Relaxed crystal structures

AgAlGeTe4 (I-4), relaxed in r2SCAN:
{"group": "I-4", "cell": {"a": 6.187, "c": 11.612}, "sites": [["Ag", "2a", 0, 0, 0], ["Al", "2c", 0, 0.5, 0.25], ["Ge", "2b", 0, 0, 0.5], ["Te", "8g", 0.225, 0.2492, 0.637]]}

Sc2GeTe4 (C2/m), relaxed in r2SCANh:
{"group": "C2/m", "cell": {"a": 14.186, "b": 4.161, "c": 7.193, "beta": 100.1}, "sites": [["Sc", "4i", 0.2516, 0, 0.745], ["Ge", "2a", 0, 0, 0], ["Te", "4i", 0.1303, 0, 0.3715], ["Te", "4i", 0.373, 0, 0.1195]]}

KTlGeTe5 (I4/mcm), relaxed in r2SCAN:
{"group": "I4/mcm", "cell": {"a": 8.499, "c": 15.118}, "sites": [["K", "4a", 0, 0, 0.25], ["Tl", "4c", 0, 0, 0], ["Ge", "4b", 0, 0.5, 0.25], ["Te", "4d", 0, 0.5, 0], ["Te", "16l", 0.1741, 0.6741, 0.1433]]}

Cd2GeTe4 (I-4), relaxed in r2SCAN:
{"group": "I-4", "cell": {"a": 6.197, "c": 12.314}, "sites": [["Cd", "2a", 0, 0, 0], ["Cd", "2c", 0, 0.5, 0.25], ["Ge", "2b", 0, 0, 0.5], ["Te", "8g", 0.2035, 0.2594, 0.6322]]}
